Relaxed point defects in AcSeF (P4/nmm)

Each is one defect in a periodic cell, named by the atoms that it adds and removes. Nearby atoms may have rearranged, and its site needn't be the most stable one. Unless it was free, the lattice is the bulk crystal's, which may come from another functional.

Se in place of one Ac atom (Ac15F16Se17, charge -1), loosely relaxed in r2SCAN:
48
Lattice="0 8.6664 -7.2465 8.6664 0 -7.2465 -8.6664 0 -7.2465" pbc="T T T"
Se -1.127 7.547 -19.078
Se 1.08 5.494 -16.994
Ac 3.3 7.556 -16.076
Ac -1.044 3.24 -16.02
Ac -5.431 7.627 -16.02
Ac -1.104 7.566 -15.87
F 1.057 3.484 -14.608
F -1.099 5.414 -14.49
F 3.245 5.437 -14.476
F -3.257 7.572 -14.491
F 1.115 7.678 -14.525
F 5.475 7.604 -14.431
Ac 1.078 5.336 -12.86
Ac 5.367 5.371 -12.924
Ac -3.245 5.425 -12.831
Se 0.532 0.53 -12.15
Se 3.251 3.256 -12.074
Se -5.418 3.253 -11.977
Se -1.192 3.428 -11.95
Se -1.056 7.615 -12.044
Se 3.271 7.621 -12.022
Se -5.237 7.48 -11.949
Se 1.01 1.013 -9.894
Se 5.468 5.473 -9.791
Se -3.179 1.085 -9.747
Se 5.404 1.105 -9.743
Se 1.1 5.41 -9.742
Se -3.242 5.427 -9.606
Ac 3.296 3.302 -8.908
Ac -1.114 3.303 -8.829
Ac -1.054 7.617 -8.805
Ac -5.459 3.212 -8.72
F -5.19 1.061 -7.359
F 3.142 1.128 -7.375
F 1.123 3.145 -7.375
F -0.993 1.12 -7.279
F 7.38 1.054 -7.331
F 5.387 3.286 -7.286
F 3.282 5.393 -7.286
F 1.049 7.387 -7.329
F -3.234 3.249 -7.23
F -1.066 5.482 -7.183
Ac -3.336 1.083 -5.614
Ac 1.115 1.12 -5.617
Ac 5.496 1.166 -5.642
Ac 1.162 5.505 -5.64
Se -1.048 3.275 -4.776
Se 1.081 1.085 -2.477

Se in place of one Ac atom (Ac15F16Se17, charge -3), relaxed in r2SCAN:
48
Lattice="0 8.6664 -7.2465 8.6664 0 -7.2465 -8.6664 0 -7.2465" pbc="T T T"
Se -1.097 7.565 -19.325
Se 1.046 5.463 -17.077
Ac -1.16 3.217 -16.154
Ac -5.447 7.504 -16.154
Ac 3.201 7.534 -16.114
Ac -1.111 7.555 -16.102
F 0.83 3.588 -14.855
F -3.234 3.267 -14.506
F -5.396 5.429 -14.507
F -1.178 5.437 -14.53
F 1.017 7.417 -14.452
F -3.229 7.486 -14.531
F 5.399 7.597 -14.522
F 3.186 5.294 -14.448
Ac 5.487 5.485 -13.013
Ac 1.059 5.217 -12.878
Se 2.268 2.269 -12.816
Ac -3.25 5.416 -12.841
Se -5.451 3.214 -12.071
Se 3.217 7.559 -12.068
Se -1.213 3.322 -11.965
Se -5.344 7.45 -11.963
Se -1.108 7.555 -11.962
Se 3.637 3.636 -11.523
Se -3.202 1.045 -9.83
Se 5.316 1.034 -9.751
Se 1.034 5.312 -9.751
Se 5.396 5.392 -9.787
Se -3.302 5.363 -9.582
Se 1.075 1.073 -9.442
Ac -1.13 3.197 -8.867
Ac -1.052 7.612 -8.756
Ac -5.53 3.133 -8.73
Ac 3.199 3.196 -8.527
F -5.079 0.827 -7.606
F 7.358 1.106 -7.417
F 1.109 7.354 -7.418
F -1.067 5.395 -7.275
F -1.246 1.015 -7.204
F 3.325 1.001 -7.178
F -3.37 3.183 -7.201
F 1.004 3.322 -7.178
Ac 1.018 1.015 -5.737
Ac -3.447 1.056 -5.631
Ac 5.525 1.079 -5.642
Ac 1.082 5.523 -5.642
Se -1.104 3.215 -4.82
Se 1.047 1.046 -2.554

Se in place of one Ac atom (Ac15F16Se17, charge -5), relaxed in r2SCAN:
48
Lattice="0 8.6664 -7.2465 8.6664 0 -7.2465 -8.6664 0 -7.2465" pbc="T T T"
Se -1.121 7.535 -19.338
Se 1.078 5.568 -17.347
Ac -1.042 7.504 -16.092
Ac 3.215 7.512 -16.138
Ac -5.404 7.602 -15.979
Ac -0.931 3.193 -15.879
F 1.058 4.629 -14.972
F 1.085 7.449 -14.487
F -3.173 7.533 -14.477
F 5.329 7.543 -14.481
F -1.265 5.408 -14.448
F 3.39 5.399 -14.429
Se 1.082 2.115 -13.849
Ac -3.276 5.404 -12.822
Ac 5.444 5.41 -12.825
Ac 1.091 5.023 -12.673
Se -5.356 7.525 -12.058
Se -5.445 3.198 -11.981
Se -1.053 7.495 -11.937
Se 3.215 7.507 -11.945
Se -1.368 3.325 -11.801
Se 3.528 3.303 -11.822
Se -3.191 0.995 -9.754
Se 5.369 1.015 -9.752
Se 5.445 5.426 -9.671
Se 1.097 5.283 -9.587
Se -3.289 5.418 -9.627
Se 1.081 1.073 -9.528
Ac -1.137 3.182 -8.796
Ac 3.312 3.183 -8.785
Ac -1.088 7.599 -8.729
Ac -5.568 3.186 -8.605
F -4.936 0.991 -7.402
F 7.111 0.991 -7.415
F 1.089 7.374 -7.415
F -1.125 5.353 -7.253
F -1.157 0.995 -7.181
F 3.333 1.006 -7.185
F -3.242 3.208 -7.224
F 1.097 3.222 -7.177
F 5.423 3.218 -7.233
F 3.307 5.363 -7.249
Ac 1.08 5.464 -5.793
Ac 1.092 0.984 -5.746
Ac -3.275 1.038 -5.575
Ac 5.459 1.028 -5.577
Se -1.038 3.19 -4.745
Se 1.088 1.003 -2.632

Se in place of one Ac atom (Ac15F16Se17, charge +2, atomic moments summing to 0.7 μB), loosely relaxed in r2SCAN:
48
Lattice="0 8.6664 -7.2465 8.6664 0 -7.2465 -8.6664 0 -7.2465" pbc="T T T"
Se -0.883 7.711 -19.17
Se 1.502 5.785 -17.359
Ac -5.448 7.645 -16.08
Ac -1.129 3.155 -16.011
Ac -1.146 7.617 -15.865
Ac 3.404 7.62 -15.722
F 1.048 3.868 -14.975
F -1.081 5.433 -14.572
F -5.352 5.426 -14.519
F 1.073 7.593 -14.523
F 3.279 5.404 -14.449
F -3.402 7.558 -14.33
F 5.554 7.571 -14.346
Ac -3.268 5.358 -12.87
Ac 1.064 5.365 -12.858
Ac 5.371 5.345 -12.838
Se 0.755 0.754 -12.072
Se 3.187 3.194 -12.121
Se 3.26 7.595 -12.07
Se -5.426 3.239 -11.969
Se -1.106 3.3 -12.035
Se -1.11 7.578 -12.047
Se -5.808 7.13 -11.532
Se 5.341 1.028 -9.797
Se 1.055 1.071 -9.782
Se 5.491 5.492 -9.777
Se -3.183 1.038 -9.744
Se -3.245 5.442 -9.667
Se 1.092 5.379 -9.696
Ac -1.163 3.292 -8.89
Ac 3.307 3.287 -8.947
Ac -1.044 7.621 -8.809
Ac -5.389 3.187 -8.716
F 7.324 1.086 -7.354
F 1.08 3.091 -7.364
F -5.171 1 -7.286
F 3.182 1.188 -7.285
F 5.376 3.281 -7.295
F 1.114 7.4 -7.328
F -1.053 1.127 -7.24
F -3.202 3.241 -7.211
F -1.159 5.433 -7.207
Ac 1.065 5.281 -5.997
Ac -3.248 1.144 -5.646
Ac 5.444 1.162 -5.634
Ac 1.089 1.097 -5.549
Se -1.05 3.293 -4.699
Se 1.084 1.112 -2.437

Se in place of one Ac atom (Ac15F16Se17, charge -2, atomic moments summing to 0.6 μB), relaxed in r2SCAN:
48
Lattice="0 8.6664 -7.2465 8.6664 0 -7.2465 -8.6664 0 -7.2465" pbc="T T T"
Se -1.37 7.301 -18.872
Se 1.104 5.512 -16.98
Ac -1.056 3.264 -16.06
Ac -5.406 7.615 -16.059
Ac 3.293 7.614 -16.093
Ac -1.059 7.612 -15.805
F 1.059 3.477 -14.634
F -1.101 5.412 -14.492
F 3.239 5.445 -14.503
F -3.259 7.569 -14.491
F 1.145 7.591 -14.448
F 5.535 7.629 -14.44
Ac 5.346 5.351 -12.983
Ac 1.092 5.33 -12.874
Ac -3.249 5.423 -12.842
Se 0.196 0.201 -12.337
Se 3.259 3.264 -12.074
Se -1.055 7.616 -12.064
Se -5.394 3.278 -11.959
Se -1.171 3.413 -11.959
Se -5.258 7.5 -11.957
Se 3.276 7.623 -12.027
Se 5.39 1.116 -9.786
Se 1.112 5.392 -9.786
Se 5.451 5.455 -9.775
Se -3.16 1.109 -9.733
Se 1.077 1.079 -9.641
Se -3.229 5.442 -9.603
Ac 3.279 3.282 -8.88
Ac -1.057 3.295 -8.846
Ac -1.031 7.639 -8.848
Ac -5.454 3.216 -8.74
F 7.327 1.13 -7.47
F 1.125 7.332 -7.469
F -5.197 1.064 -7.385
F -3.226 3.242 -7.256
F 5.405 3.296 -7.277
F 3.291 5.409 -7.277
F -1.079 1.15 -7.201
F 3.313 1.14 -7.249
F 1.135 3.317 -7.25
F -1.041 5.54 -7.194
Ac 1.142 1.146 -5.664
Ac -3.342 1.096 -5.627
Ac 5.573 1.125 -5.615
Ac 1.12 5.579 -5.614
Se -1.047 3.28 -4.78
Se 1.102 1.106 -2.523

Se in place of one Ac atom (Ac15F16Se17, charge -4, atomic moments summing to 0.6 μB), relaxed in r2SCAN:
48
Lattice="0 8.6664 -7.2465 8.6664 0 -7.2465 -8.6664 0 -7.2465" pbc="T T T"
Se -1.134 7.535 -19.354
Se 1.078 5.505 -17.012
Ac 3.258 7.565 -16.186
Ac -1.098 7.559 -16.136
Ac -1.015 3.187 -15.793
Ac -5.476 7.648 -15.792
F 1.088 3.971 -14.63
F -1.142 5.511 -14.479
F 3.3 5.524 -14.483
F -3.152 7.521 -14.481
F 5.306 7.537 -14.483
F 1.079 7.517 -14.428
Se 1.103 1.103 -14.347
Ac 5.419 5.414 -12.865
Ac -3.25 5.413 -12.85
Ac 1.098 5.466 -12.765
Se -1.14 3.302 -12.08
Se 3.303 3.296 -12.107
Se -5.358 7.532 -12.08
Se -5.43 3.224 -11.886
Se -1.068 7.602 -11.885
Se 3.23 7.61 -11.866
Se -3.157 1.075 -9.766
Se 5.33 1.09 -9.756
Se 1.091 5.328 -9.754
Se -3.247 5.417 -9.672
Se 5.416 5.416 -9.703
Se 1.081 1.081 -9.514
Ac -1.093 3.261 -8.939
Ac 3.265 3.267 -8.889
Ac -1.022 7.641 -8.558
Ac -5.479 3.185 -8.547
F -4.696 1.085 -7.384
F 6.893 1.075 -7.385
F 1.078 6.892 -7.385
F -1.147 1.08 -7.182
F 3.31 1.091 -7.182
F -3.137 3.298 -7.24
F 1.091 3.306 -7.18
F 5.321 3.301 -7.234
F -1.126 5.303 -7.235
F 3.303 5.319 -7.231
Ac 1.084 1.081 -5.825
Ac -3.204 1.097 -5.522
Ac 5.375 1.071 -5.535
Ac 1.073 5.371 -5.534
Se -1.061 3.22 -4.62
Se 1.079 1.076 -2.649

Ac in place of one F atom (Ac17F15Se16, charge +2), loosely relaxed in r2SCAN:
48
Lattice="0 8.6664 -7.2465 8.6664 0 -7.2465 -8.6664 0 -7.2465" pbc="T T T"
Se -1.135 7.39 -19.255
Se 1.158 5.455 -17.05
Ac -1.008 3.252 -16.217
Ac 3.362 7.514 -16.004
Ac -1.078 7.456 -15.882
F 1.145 3.339 -14.685
F -0.9 1.095 -14.555
F -3.149 3.314 -14.584
F -1.095 5.332 -14.562
F 3.339 5.307 -14.557
F -5.335 5.513 -14.599
F 5.55 7.537 -14.552
F -3.266 7.563 -14.571
F 1.108 7.361 -14.46
Ac 1.116 5.335 -12.965
Ac 5.404 5.365 -12.971
Ac -3.314 5.527 -12.97
Se -5.341 3.271 -12.187
Se 3.323 7.578 -12.245
Se -1.026 7.569 -12.11
Se 3.069 2.997 -12.047
Se -1.273 3.543 -12.028
Se -5.576 7.79 -12.012
Ac 0.186 1.205 -11.403
Se -2.927 1.094 -9.904
Se 5.502 5.34 -9.872
Se 1.135 5.323 -9.844
Se -3.166 5.485 -9.805
Se 5.483 1.074 -9.721
Ac 3.431 7.47 -9.224
Ac -5.224 3.348 -9.147
Ac -1.02 7.564 -8.959
Se 1.225 1.053 -8.866
Ac 3.363 3.309 -8.78
Ac -1.079 3.365 -8.595
F 1.166 7.406 -7.483
F -3.261 3.266 -7.274
F -1.076 5.506 -7.281
F -1.191 1.076 -7.198
F 3.492 1.115 -7.231
F 1.136 3.451 -7.21
Ac -6.849 1.022 -6.876
Ac 5.491 1.108 -5.865
Ac 1.13 1.088 -5.721
Ac 1.144 5.478 -5.691
Ac -3.149 1.071 -5.607
Se -1.032 3.268 -4.877
Se 1.184 1.07 -2.614

Ac in place of one F atom (Ac17F15Se16, charge +4), loosely relaxed in r2SCAN:
48
Lattice="0 8.6664 -7.2465 8.6664 0 -7.2465 -8.6664 0 -7.2465" pbc="T T T"
Se -1.245 7.51 -19.184
Se 1.001 5.564 -17.041
Ac -0.974 3.236 -16.012
Ac -1.214 7.589 -15.997
Ac 3.232 7.585 -15.969
F 3.24 5.287 -14.622
F 1.33 2.98 -14.509
F -3.172 3.333 -14.505
F -1.101 5.411 -14.501
F 0.981 7.489 -14.501
F 5.5 7.5 -14.505
F -7.358 7.835 -14.496
F -3.524 7.818 -14.506
F -0.965 1.08 -14.387
Ac 1.079 5.301 -13
Ac 5.382 5.307 -13.021
Ac -3.283 5.532 -13.003
Se -5.429 3.35 -12.352
Se 3.236 7.481 -12.364
Ac 0.641 1.082 -12.291
Se 3.238 3.008 -12.012
Se -1.248 3.323 -11.959
Se -0.951 7.515 -11.97
Se -5.442 7.821 -12.002
Se 0.996 5.268 -9.817
Se 5.47 5.261 -9.803
Se -3.186 5.566 -9.82
Se -3.509 1.088 -9.738
Ac 3.248 7.158 -9.46
Se 0.964 1.083 -9.389
Se 5.501 1.085 -9.422
Ac -5.419 3.67 -9.448
Ac -0.982 7.605 -8.754
Ac -1.209 3.236 -8.74
Ac 3.242 3.248 -8.721
F 3.23 5.548 -7.376
Ac -5.463 1.066 -7.258
F 3.243 1.086 -7.259
F -3.487 3.043 -7.262
F 0.982 3.348 -7.255
F -1.094 5.424 -7.255
F -1.23 1.089 -7.135
Ac 1.077 1.081 -5.792
Ac 5.396 1.091 -5.785
Ac 1.092 5.526 -5.761
Ac -2.852 1.089 -5.073
Se -0.946 3.329 -4.705
Se 1.318 1.069 -2.523

Ac in place of one F atom (Ac17F15Se16, charge +3, atomic moments summing to 0.5 μB), loosely relaxed in r2SCAN:
48
Lattice="0 8.6664 -7.2465 8.6664 0 -7.2465 -8.6664 0 -7.2465" pbc="T T T"
Se -1.257 7.428 -19.175
Se 1.064 5.509 -17.027
Ac -0.981 3.221 -16.028
Ac -1.19 7.571 -15.999
Ac 3.261 7.585 -15.973
F 3.263 5.297 -14.631
F 1.224 3.02 -14.499
F -3.171 3.318 -14.51
F -1.098 5.403 -14.524
F 1.003 7.467 -14.499
F 5.506 7.514 -14.513
F -3.465 7.743 -14.532
F -7.464 7.768 -14.494
F -0.987 1.076 -14.357
Ac 1.074 5.298 -12.99
Ac 5.386 5.306 -13.026
Ac -3.284 5.543 -13.017
Se 3.247 7.499 -12.359
Se -5.42 3.343 -12.335
Ac 0.543 1.104 -12.135
Se 3.22 3.04 -12.036
Se -1.279 3.411 -11.95
Se -0.959 7.539 -11.998
Se -5.482 7.785 -12.004
Se -3.37 1.097 -9.766
Se 5.48 5.239 -9.809
Se 1.043 5.321 -9.812
Se -3.179 5.586 -9.834
Se 5.502 1.085 -9.483
Ac -5.32 3.596 -9.402
Ac 3.338 7.228 -9.438
Se 1.024 1.083 -9.279
Ac -0.991 7.614 -8.772
Ac -1.178 3.261 -8.745
Ac 3.262 3.253 -8.731
F 3.24 5.542 -7.384
F -3.419 3.138 -7.302
F -1.092 5.432 -7.273
Ac -5.795 1.038 -7.182
F -1.209 1.09 -7.153
F 3.296 1.092 -7.243
F 1.004 3.372 -7.248
Ac 1.083 1.083 -5.812
Ac 5.413 1.09 -5.752
Ac 1.078 5.522 -5.739
Ac -2.918 1.078 -5.207
Se -0.97 3.305 -4.726
Se 1.26 1.062 -2.56

Ac in place of one F atom (Ac17F15Se16, charge +1, atomic moments summing to 0.6 μB), loosely relaxed in r2SCAN:
48
Lattice="0 8.6664 -7.2465 8.6664 0 -7.2465 -8.6664 0 -7.2465" pbc="T T T"
Se -1.205 7.341 -19.223
Se 1.143 5.474 -17.064
Ac -1.017 3.251 -16.201
Ac 3.354 7.528 -16.021
Ac -1.082 7.466 -15.928
F 1.133 3.419 -14.73
F -3.153 3.3 -14.565
F -1.093 5.346 -14.557
F 3.332 5.326 -14.567
F -5.34 5.504 -14.585
F -3.235 7.54 -14.564
F -0.928 1.087 -14.511
F 1.097 7.36 -14.463
F 5.532 7.541 -14.548
Ac 1.107 5.324 -12.958
Ac 5.391 5.34 -12.963
Ac -3.294 5.518 -12.95
Se -5.357 3.267 -12.181
Se 3.303 7.571 -12.216
Se -1.021 7.568 -12.092
Se 3.165 3.066 -12.032
Se -1.259 3.503 -12.011
Se -5.511 7.76 -12.016
Ac 0.278 1.121 -11.511
Se -2.961 1.08 -9.89
Se 1.132 5.34 -9.845
Se 5.497 5.328 -9.833
Se -3.165 5.498 -9.797
Se 5.49 1.081 -9.72
Ac 3.416 7.47 -9.173
Ac -5.23 3.363 -9.132
Se 1.215 1.07 -8.904
Ac -1.024 7.573 -8.936
Ac 3.358 3.305 -8.782
Ac -1.073 3.356 -8.673
F 1.138 7.389 -7.491
F -3.223 3.29 -7.298
F -1.079 5.485 -7.293
F -1.175 1.076 -7.207
F 3.48 1.106 -7.226
F 1.124 3.459 -7.217
Ac -6.811 1.069 -6.887
Ac 5.478 1.096 -5.824
Ac 1.117 1.085 -5.733
Ac 1.126 5.494 -5.7
Ac -3.152 1.077 -5.642
Se -1.026 3.265 -4.858
Se 1.185 1.08 -2.603

Ac in place of one Se atom (Ac17F16Se15, charge +1, atomic moments summing to 0.8 μB), loosely relaxed in r2SCAN:
48
Lattice="0 8.6664 -7.2465 8.6664 0 -7.2465 -8.6664 0 -7.2465" pbc="T T T"
Se -0.997 7.664 -19.189
Se 1.092 5.507 -16.946
Ac -1.136 3.289 -16.217
Ac -5.372 7.526 -16.213
Ac -1.148 7.503 -15.808
Ac 3.309 7.567 -15.839
F 1.095 3.405 -14.646
F -3.17 3.261 -14.425
F -1.106 5.288 -14.424
F 3.307 5.329 -14.407
F -5.402 5.494 -14.423
F 1.103 7.465 -14.362
F 5.509 7.543 -14.429
F -3.371 7.555 -14.424
Ac 1.098 1.093 -13.797
Ac -3.266 5.397 -12.883
Ac 1.086 5.35 -12.827
Ac 5.424 5.422 -12.825
Se -1.102 7.557 -12.084
Se -5.401 3.259 -12.03
Se 3.279 7.572 -12.047
Se -0.952 3.137 -11.922
Se 3.093 3.086 -11.938
Se -5.526 7.714 -11.923
Ac 1.018 1.02 -10.693
Se -3.245 5.416 -9.762
Se -3.134 1.085 -9.697
Se 5.401 1.075 -9.71
Se 1.082 5.395 -9.709
Se 5.404 5.401 -9.687
Ac -1.134 7.532 -8.963
Ac -5.337 3.328 -8.937
Ac 3.255 3.25 -8.691
Ac -1.095 3.317 -8.579
F -5.256 1.092 -7.404
F 7.445 1.085 -7.377
F 1.088 7.44 -7.376
F -3.337 3.305 -7.16
F -1.12 5.513 -7.179
F -1.195 1.098 -7.118
F 3.355 1.088 -7.124
F 1.094 3.355 -7.121
Ac 1.083 1.081 -5.736
Ac -3.311 1.082 -5.58
Ac 5.483 1.095 -5.59
Ac 1.099 5.48 -5.586
Se -1.091 3.275 -4.804
Se 1.091 1.085 -2.475

Ac in place of one Se atom (Ac17F16Se15, charge +5), relaxed in r2SCAN:
48
Lattice="0 8.6664 -7.2465 8.6664 0 -7.2465 -8.6664 0 -7.2465" pbc="T T T"
Se -0.822 7.845 -18.907
Se 1.083 5.409 -16.861
Ac -1.071 3.239 -16.207
Ac -5.426 7.597 -16.207
Ac 3.486 7.348 -15.707
Ac -1.314 7.352 -15.731
F 1.082 8.007 -15.149
F 1.079 3.333 -14.507
F -3.04 3.305 -14.327
F -1.135 5.21 -14.324
F 3.306 5.202 -14.316
F -5.362 5.627 -14.327
F -3.457 7.531 -14.324
F 5.632 7.527 -14.316
Ac 1.084 1.085 -13.532
Ac -3.251 5.417 -12.81
Ac 5.416 5.417 -12.762
Ac -3.073 1.098 -12.717
Ac 1.074 5.238 -12.715
Ac -7.569 5.597 -12.717
Se 3.211 7.624 -12.254
Se -5.459 3.209 -12.23
Se -1.043 7.622 -12.223
Se 2.987 2.99 -11.66
Se -0.821 2.991 -11.631
Se -5.676 7.843 -11.632
Ac 1.085 1.082 -9.99
Se -3.248 5.418 -9.763
Se 5.418 5.418 -9.738
Se -3.258 1.085 -9.614
Se 5.428 1.084 -9.613
Se 1.085 5.428 -9.612
Ac -5.419 3.248 -8.928
Ac -1.081 7.587 -8.927
Ac -1.32 3.485 -8.461
Ac 3.481 3.48 -8.485
F -0.66 1.082 -7.905
F 2.821 1.082 -7.92
F 1.082 2.818 -7.928
F -5.334 1.081 -7.26
F 7.502 1.089 -7.259
F 1.088 7.502 -7.259
F -3.464 3.307 -7.068
F -1.14 5.631 -7.068
Ac 1.085 1.083 -5.734
Ac -3.43 1.074 -5.469
Se -1.04 3.211 -5.008
Se 1.082 1.083 -2.443

Ac in place of one Se atom (Ac17F16Se15, charge +2, atomic moments summing to 0.4 μB), relaxed in r2SCAN:
48
Lattice="0 8.6664 -7.2465 8.6664 0 -7.2465 -8.6664 0 -7.2465" pbc="T T T"
Se -0.946 7.717 -19.181
Se 1.093 5.515 -16.949
Ac -1.123 3.293 -16.231
Ac -5.372 7.534 -16.23
Ac -1.157 7.52 -15.833
Ac 3.321 7.525 -15.787
F 1.082 3.399 -14.653
F -3.125 3.269 -14.414
F -1.103 5.296 -14.416
F 3.308 5.329 -14.417
F -5.392 5.533 -14.414
F 1.093 7.492 -14.391
F 5.509 7.524 -14.417
F -3.371 7.558 -14.414
Ac 1.086 1.08 -13.834
Ac -3.247 5.414 -12.89
Ac 1.082 5.351 -12.838
Ac 5.418 5.415 -12.805
Se -5.397 3.268 -12.066
Se -1.099 7.561 -12.067
Se 3.267 7.562 -12.063
Se -0.926 3.092 -11.904
Se 3.115 3.113 -11.935
Se -5.574 7.74 -11.904
Ac 1.082 1.083 -10.695
Se -3.248 5.413 -9.764
Se -3.168 1.089 -9.7
Se 5.341 1.073 -9.701
Se 1.078 5.309 -9.702
Se 5.418 5.415 -9.678
Ac -5.348 3.318 -8.959
Ac -1.148 7.51 -8.959
Ac 3.328 3.308 -8.586
Ac -1.151 3.304 -8.536
F -5.264 1.077 -7.403
F 7.436 1.084 -7.403
F 1.089 7.427 -7.407
F -3.34 3.304 -7.169
F -1.138 5.501 -7.17
F -1.183 1.088 -7.13
F 3.354 1.073 -7.13
F 1.079 3.336 -7.143
Ac 1.085 1.081 -5.728
Ac -3.316 1.077 -5.583
Ac 5.486 1.084 -5.584
Ac 1.089 5.479 -5.591
Se -1.097 3.266 -4.819
Se 1.086 1.081 -2.492

Ac in place of one Se atom (Ac17F16Se15, charge +6, atomic moments summing to 0.6 μB), loosely relaxed in r2SCAN:
48
Lattice="0 8.6664 -7.2465 8.6664 0 -7.2465 -8.6664 0 -7.2465" pbc="T T T"
Se -0.813 7.857 -18.905
Se 1.085 5.433 -16.886
Ac -1.065 3.234 -16.223
Ac -5.432 7.601 -16.224
Ac 3.491 7.342 -15.687
Ac -1.316 7.35 -15.711
F 1.084 7.998 -15.13
F 1.063 3.337 -14.519
F -3.029 3.291 -14.325
F -1.122 5.197 -14.324
F 3.292 5.194 -14.314
F -5.377 5.638 -14.327
F -3.469 7.545 -14.326
F 5.64 7.542 -14.314
Ac 1.085 1.083 -13.533
Ac -3.085 1.089 -12.751
Ac 1.08 5.252 -12.751
Ac -3.252 5.418 -12.809
Ac 5.417 5.417 -12.758
Ac -7.577 5.584 -12.749
Se -5.458 3.208 -12.233
Se -1.042 7.624 -12.23
Se 3.214 7.62 -12.25
Se 2.977 2.978 -11.658
Se -0.816 2.984 -11.564
Se -5.68 7.849 -11.571
Ac 1.086 1.081 -9.957
Se -3.249 5.417 -9.755
Se 5.417 5.418 -9.738
Se -3.237 1.086 -9.643
Se 5.405 1.084 -9.639
Se 1.082 5.405 -9.642
Ac -5.423 3.246 -8.938
Ac -1.078 7.59 -8.937
Ac 3.484 3.482 -8.465
Ac -1.325 3.492 -8.438
F -0.669 1.084 -7.89
F 2.834 1.081 -7.894
F 1.082 2.831 -7.903
F -5.329 1.065 -7.274
F 7.498 1.105 -7.272
F 1.105 7.497 -7.274
F -3.473 3.292 -7.067
F -1.124 5.641 -7.067
Ac 1.083 1.084 -5.721
Ac -3.417 1.079 -5.501
Se -1.046 3.214 -5.004
Se 1.083 1.083 -2.451

One F vacancy (Ac32F31Se32, charge +1), relaxed in r2SCAN:
95
Lattice="8.6664 8.6664 -7.2465 8.6664 -8.6664 -7.2465 -8.6664 8.6664 -7.2465" pbc="T T T"
Se 7.552 7.571 -19.248
Se 5.427 5.447 -16.986
Se 9.764 5.445 -16.998
Se 5.424 9.75 -16.968
Ac 7.59 3.264 -16.068
Ac 11.916 3.255 -16.089
Ac 3.249 3.394 -16.111
Ac 3.249 7.612 -16.072
Ac 7.589 7.595 -16.066
Ac 3.249 11.887 -16.072
F 7.63 1.084 -14.48
F 11.916 1.083 -14.499
F 16.201 1.083 -14.48
F 1.024 3.309 -14.494
F 5.476 3.311 -14.494
F 9.754 3.268 -14.508
F 7.601 5.436 -14.493
F 3.249 5.464 -14.506
F 1.065 7.588 -14.479
F 5.434 7.588 -14.479
F 3.249 9.75 -14.488
F 1.065 11.912 -14.479
F 3.249 14.035 -14.506
F 1.022 16.189 -14.493
Ac 0.939 1.084 -12.877
Ac 5.56 1.084 -12.877
Ac 9.778 1.084 -12.915
Ac 14.054 1.084 -12.915
Ac 1.069 5.425 -12.918
Ac 5.43 5.425 -12.918
Ac 9.761 5.424 -12.921
Ac 1.078 9.75 -12.897
Ac 5.422 9.75 -12.897
Ac 1.069 14.075 -12.918
Se 3.251 -0.969 -12.209
Se 3.249 3.136 -12.21
Se 7.614 -1.095 -12.001
Se 11.916 -1.091 -12.018
Se -1.114 3.263 -12.001
Se 7.613 3.263 -12.001
Se 11.917 3.259 -12.019
Se -1.112 7.599 -11.988
Se 3.25 7.579 -12.017
Se 7.612 7.6 -11.988
Se -1.112 11.901 -11.989
Se 3.25 11.921 -12.017
Se 5.401 -3.222 -9.752
Se 1.098 5.387 -9.752
Se 5.4 5.387 -9.752
Se 9.736 -3.219 -9.739
Se 1.084 1.083 -9.746
Se 5.415 1.083 -9.746
Se 9.74 1.083 -9.723
Se -3.239 5.386 -9.739
Se 9.737 5.386 -9.74
Se 1.078 9.749 -9.723
Se 5.42 9.75 -9.723
Se -3.364 9.749 -9.531
Ac 3.249 -1.07 -8.86
Ac 3.249 3.236 -8.86
Ac -5.417 7.44 -8.863
Ac 7.574 -5.403 -8.822
Ac 7.576 -1.072 -8.82
Ac -1.078 3.238 -8.82
Ac 7.575 3.238 -8.82
Ac -1.076 7.569 -8.822
Ac 3.249 7.577 -8.843
Ac 7.574 7.569 -8.822
F 5.412 -5.399 -7.261
F 3.249 -3.228 -7.258
F 3.249 5.395 -7.258
F 1.087 7.565 -7.262
F 5.412 7.565 -7.262
F 7.564 -3.231 -7.247
F 1.104 -1.062 -7.247
F 5.396 -1.062 -7.247
F -1.062 1.084 -7.236
F 3.249 1.083 -7.247
F 7.561 1.083 -7.236
F -3.232 3.246 -7.232
F 1.104 3.229 -7.247
F 5.395 3.228 -7.247
F -1.066 5.398 -7.247
F 7.564 5.398 -7.247
F -3.191 7.523 -7.247
Ac 5.405 -3.243 -5.674
Ac -3.236 5.409 -5.671
Ac 1.095 5.41 -5.674
Ac 5.405 5.41 -5.675
Ac 1.097 1.084 -5.633
Ac 5.403 1.084 -5.634
Se 3.25 -1.081 -4.748
Se -1.054 3.235 -4.741
Se 3.25 3.248 -4.748
Se 1.197 1.084 -2.284
